Relaxed structures from a DFT study of the (101)[010] symmetric tilt grain boundary in rutile SnO2

They can include metastable forms and reference structures, such as a clean host or a free molecule. Learned potentials proposed many of the starting structures, and made any amorphous part.

One form of the boundary (52 O and 26 Sn atoms), relaxed in r2SCAN:
78
Lattice="4.7596 0 0 0 5.7357 0 0 1.7857 34.4732" pbc="T T T"
O 1.447 2.108 0.509
O 0.932 4.976 0.509
Sn 0.001 0.892 1.329
Sn 2.379 3.759 1.329
O 3.824 2.541 2.149
O 3.316 5.409 2.149
O 0.939 1.029 3.162
O 1.441 3.897 3.162
Sn 4.759 2.674 3.985
Sn 2.381 5.542 3.985
O 3.327 1.445 4.82
O 3.812 4.313 4.82
O 0.967 2.828 5.801
O 1.413 5.696 5.801
Sn 2.366 1.577 6.648
Sn 0.013 4.445 6.648
O 3.38 3.172 7.494
O 3.76 6.04 7.494
O 1.306 1.835 8.413
O 1.074 4.703 8.413
Sn 0 0.546 9.282
Sn 2.38 3.414 9.282
O 3.454 1.835 10.152
O 3.685 4.703 10.152
O 1.38 3.172 11.071
O 1 6.04 11.071
Sn 2.393 1.577 11.917
Sn 4.746 4.445 11.917
O 3.792 2.829 12.765
O 3.348 5.697 12.765
O 1.431 1.444 13.744
O 0.948 4.312 13.744
Sn 0.001 2.674 14.58
Sn 2.379 5.542 14.58
O 3.819 1.031 15.404
O 3.32 3.899 15.404
O 0.939 2.539 16.413
O 1.441 5.407 16.413
Sn 0 0.893 17.237
Sn 2.38 3.761 17.237
O 3.319 2.114 18.06
O 3.82 4.982 18.06
O 1.439 3.623 19.069
O 0.941 6.49 19.069
Sn 2.381 1.979 19.894
Sn 4.759 4.847 19.894
O 3.811 3.209 20.729
O 3.328 6.077 20.729
O 1.412 1.824 21.708
O 0.968 4.692 21.708
Sn 0.013 3.076 22.556
Sn 2.366 5.944 22.556
O 3.759 1.482 23.403
O 3.38 4.35 23.403
O 1.074 2.818 24.321
O 1.306 5.686 24.321
Sn 2.38 4.107 25.191
Sn 0 6.975 25.191
O 3.686 2.819 26.06
O 3.454 5.686 26.06
O 1 1.481 26.979
O 1.38 4.349 26.979
Sn 4.746 3.077 27.825
Sn 2.393 5.944 27.825
O 3.347 1.825 28.672
O 3.793 4.693 28.672
O 0.947 3.209 29.653
O 1.432 6.076 29.653
Sn 2.379 1.979 30.488
Sn 0.001 4.847 30.488
O 3.318 3.625 31.311
O 3.821 6.492 31.311
O 1.444 2.112 32.324
O 0.936 4.98 32.324
Sn 2.381 3.762 33.145
Sn 4.758 6.63 33.145
O 3.827 2.546 33.964
O 3.312 5.413 33.964

One form of the boundary (52 O and 26 Sn atoms), relaxed in r2SCAN:
78
Lattice="4.7596 0 0 0 5.7357 0.0001 0 1.7828 34.2969" pbc="T T T"
O 3.327 2.119 0.5
O 3.812 4.987 0.5
Sn 0.001 0.89 1.329
Sn 2.379 3.758 1.329
O 0.953 2.524 2.166
O 1.427 5.392 2.166
O 3.791 1.045 3.142
O 3.348 3.913 3.142
Sn 4.749 2.661 3.99
Sn 2.39 5.529 3.99
O 1.38 1.389 4.844
O 1 4.257 4.844
O 3.7 2.906 5.755
O 3.439 5.774 5.755
Sn 2.387 1.63 6.629
Sn 4.753 4.498 6.629
O 1.103 2.94 7.518
O 1.277 5.808 7.518
O 3.472 1.293 8.351
O 3.667 4.161 8.351
Sn 0 2.594 9.239
Sn 2.38 5.462 9.239
O 1.287 1.293 10.127
O 1.093 4.161 10.127
O 3.657 2.939 10.959
O 3.482 5.807 10.959
Sn 2.373 1.63 11.848
Sn 0.007 4.498 11.848
O 1.061 2.907 12.724
O 1.319 5.775 12.724
O 3.382 1.387 13.632
O 3.758 4.255 13.632
Sn 0.01 2.661 14.487
Sn 2.37 5.529 14.487
O 0.974 1.05 15.338
O 1.406 3.918 15.338
O 3.799 2.518 16.306
O 3.34 5.386 16.306
Sn 0 0.892 17.148
Sn 2.38 3.76 17.148
O 1.419 2.133 17.991
O 0.96 5.001 17.991
O 3.354 3.602 18.959
O 3.785 6.469 18.959
Sn 2.389 1.99 19.81
Sn 4.75 4.858 19.81
O 1.002 3.264 20.665
O 1.378 6.132 20.665
O 3.44 1.744 21.573
O 3.699 4.612 21.573
Sn 4.753 3.021 22.449
Sn 2.387 5.889 22.449
O 1.278 1.712 23.337
O 1.102 4.58 23.337
O 3.667 3.358 24.17
O 3.473 6.226 24.17
Sn 2.38 2.057 25.058
Sn 0 4.925 25.058
O 1.093 3.358 25.946
O 1.287 6.226 25.946
O 3.482 1.712 26.779
O 3.657 4.579 26.779
Sn 0.007 3.021 27.667
Sn 2.373 5.889 27.667
O 1.32 1.745 28.542
O 1.059 4.613 28.542
O 3.76 3.262 29.453
O 3.379 6.13 29.453
Sn 2.369 1.99 30.306
Sn 0.011 4.858 30.306
O 1.411 3.607 31.154
O 0.968 6.474 31.154
O 3.333 2.127 32.131
O 3.807 4.995 32.131
Sn 2.381 3.761 32.968
Sn 4.758 6.629 32.968
O 0.947 2.532 33.797
O 1.432 5.4 33.797
